Relaxed structures: Fm-3m AgBr(100) on I4/m Ba2CaWO6(001)

2 cells of AgBr(100) on 1 of Ba2CaWO6(001), with [010] along [100]; the film is strained by +3.2% and +3.2% in the plane and −2.7% along its normal. The learned potential PET-MAD placed the film on the substrate, for up to three pairs of terminations. DFT then relaxed up to 6 Å on each side of the interface, with the rest of the substrate held and the rest of the film rigid, and the same atoms of each slab alone.

The interface (16 Ag, 10 Ba, 16 Br, 5 Ca, 30 O and 5 W atoms), relaxed in r2SCAN+rVV10:
82
Lattice="5.9248 0 0 0 5.9248 0 0 0 56" pbc="T T F"
Ca 2.965 2.96 7.281
O 1.341 1.306 7.452
O 4.62 1.337 7.461
O 1.31 4.583 7.468
O 4.59 4.616 7.468
W 0.003 0 7.67
Ba 2.967 0 9.447
Ba 0.004 2.962 9.444
O 0.006 0.006 9.475
O 2.962 2.955 9.633
O 4.269 1.552 11.598
O 1.556 1.654 11.596
W 2.962 2.96 11.569
O 4.37 4.267 11.589
O 1.655 4.366 11.592
Ca 0 5.922 11.676
O 2.962 2.962 13.518
Ba 2.962 0 13.692
Ba 0 2.962 13.692
O 0 0 13.866
W 0 0 15.787
O 1.396 1.32 15.787
O 4.605 1.396 15.787
Ca 2.962 2.962 15.787
O 1.32 4.529 15.787
O 4.529 4.605 15.787
O 0 0 17.709
Ba 2.962 0 17.883
Ba 0 2.962 17.883
O 2.962 2.962 18.057
Ca 0 0 19.978
O 1.566 1.643 19.978
O 4.282 1.566 19.978
W 2.962 2.962 19.978
O 4.359 4.282 19.978
O 1.643 4.359 19.978
O 2.954 2.971 21.896
Ba 2.958 0.002 22.047
Ba 5.923 2.967 22.047
O 0.044 5.874 22.241
O 1.365 1.35 24.144
O 4.582 1.378 24.069
W 5.92 0.002 24.173
Ca 2.951 2.972 24.207
O 1.333 4.551 24.215
O 4.535 4.595 24.15
Ba 2.973 0.085 26.093
O 5.876 0.052 26.09
Ba 5.836 2.948 26.093
O 3.159 2.76 26.433
Ag 3.001 2.917 28.622
Ag 0.028 5.892 29.156
Br 0.115 2.896 29.259
Br 3.022 5.802 29.259
Br 3.03 2.886 31.9
Br 0.059 5.857 31.949
Ag 0.045 2.904 32.017
Ag 3.012 5.87 32.017
Br 0.068 2.884 34.749
Ag 3.031 2.884 34.749
Ag 0.068 5.846 34.749
Br 3.031 5.846 34.749
Ag 0.068 2.884 37.542
Br 3.031 2.884 37.542
Br 0.068 5.846 37.542
Ag 3.031 5.846 37.542
Br 0.068 2.884 40.335
Ag 3.031 2.884 40.335
Ag 0.068 5.846 40.335
Br 3.031 5.846 40.335
Ag 0.068 2.884 43.128
Br 3.031 2.884 43.128
Br 0.068 5.846 43.128
Ag 3.031 5.846 43.128
Br 0.082 2.893 45.869
Br 3.044 5.856 45.869
Ag 3.05 2.897 46.03
Ag 0.087 5.86 46.03
Ag 0.081 2.889 48.601
Ag 3.043 5.851 48.601
Br 3.039 2.89 48.833
Br 0.077 5.853 48.833

The strained slab of Fm-3m AgBr(100) alone (16 Ag and 16 Br atoms), relaxed in r2SCAN+rVV10:
32
Lattice="5.9248 0 0 0 5.9248 0 0 0 33.6" pbc="T T F"
Br 5.661 2.327 6.938
Br 2.69 5.281 6.918
Ag 2.407 2.018 7.429
Ag 5.348 4.994 7.434
Ag 0.217 2.81 9.69
Ag 3.186 5.776 9.674
Br 3.182 2.819 9.891
Br 0.228 5.777 9.892
Br 0.161 2.758 12.619
Ag 3.124 2.758 12.619
Ag 0.161 5.72 12.619
Br 3.124 5.72 12.619
Ag 0.161 2.758 15.412
Br 3.124 2.758 15.412
Br 0.161 5.72 15.412
Ag 3.124 5.72 15.412
Br 0.161 2.758 18.204
Ag 3.124 2.758 18.204
Ag 0.161 5.72 18.204
Br 3.124 5.72 18.204
Ag 0.161 2.758 20.997
Br 3.124 2.758 20.997
Br 0.161 5.72 20.997
Ag 3.124 5.72 20.997
Br 0.175 2.768 23.739
Br 3.138 5.73 23.739
Ag 3.143 2.771 23.9
Ag 0.18 5.734 23.9
Ag 0.174 2.763 26.471
Ag 3.136 5.725 26.471
Br 3.132 2.764 26.702
Br 0.17 5.727 26.702

The interface (16 Ag, 10 Ba, 16 Br, 5 Ca, 30 O and 5 W atoms), relaxed in r2SCAN+rVV10:
82
Lattice="5.9248 0 0 0 5.9248 0 0 0 56" pbc="T T F"
O 0.256 5.586 7.323
Ba 5.882 3.109 7.613
Ba 2.755 5.876 7.624
O 2.94 3.073 7.674
Ca 5.881 0.01 9.55
O 4.087 1.411 9.527
O 1.399 1.8 9.542
W 2.94 2.955 9.589
O 4.487 4.112 9.655
O 1.785 4.493 9.709
O 2.957 2.867 11.519
Ba 2.966 0.006 11.743
Ba 0.012 2.97 11.736
O 5.916 0.013 11.88
W 0 0 13.8
O 1.396 1.32 13.8
O 4.605 1.396 13.8
Ca 2.962 2.962 13.8
O 1.32 4.529 13.8
O 4.529 4.605 13.8
O 0 0 15.721
Ba 2.962 0 15.895
Ba 0 2.962 15.895
O 2.962 2.962 16.069
Ca 0 0 17.991
O 1.566 1.643 17.991
O 4.282 1.566 17.991
W 2.962 2.962 17.991
O 4.359 4.282 17.991
O 1.643 4.359 17.991
O 2.962 2.962 19.912
Ba 2.962 0 20.086
Ba 0 2.962 20.086
O 0 0 20.26
O 1.482 1.25 22.12
O 4.687 1.487 22.147
Ca 2.965 2.973 22.133
W 0.01 0.029 22.194
O 1.243 4.472 22.222
O 4.468 4.695 22.238
O 0.024 0.124 24.123
Ba 2.976 0.001 24.294
Ba 0.003 2.986 24.299
O 2.869 2.779 24.373
O 4.381 4.186 26.13
W 2.925 2.983 26.192
O 1.743 4.463 26.2
O 4.049 1.474 26.44
Ca 5.904 0.027 26.452
O 1.4 1.903 26.549
Ag 0.282 2.881 28.644
Ag 3.144 0.328 28.673
Br 3.298 3.292 29.01
Br 0.307 5.913 29.218
Br 3.167 0.142 31.733
Br 0.224 2.997 31.725
Ag 3.11 3.053 31.814
Ag 0.084 5.893 31.911
Br 0.317 0.148 34.572
Ag 3.28 0.148 34.572
Ag 0.317 3.111 34.572
Br 3.28 3.111 34.572
Ag 0.317 0.148 37.365
Br 3.28 0.148 37.365
Br 0.317 3.111 37.365
Ag 3.28 3.111 37.365
Br 0.317 0.148 40.158
Ag 3.28 0.148 40.158
Ag 0.317 3.111 40.158
Br 3.28 3.111 40.158
Ag 0.317 0.148 42.951
Br 3.28 0.148 42.951
Br 0.317 3.111 42.951
Ag 3.28 3.111 42.951
Br 0.331 0.158 45.693
Br 3.293 3.12 45.693
Ag 3.299 0.162 45.854
Ag 0.336 3.124 45.854
Ag 0.33 0.153 48.425
Ag 3.292 3.116 48.425
Br 3.288 0.155 48.656
Br 0.326 3.117 48.656
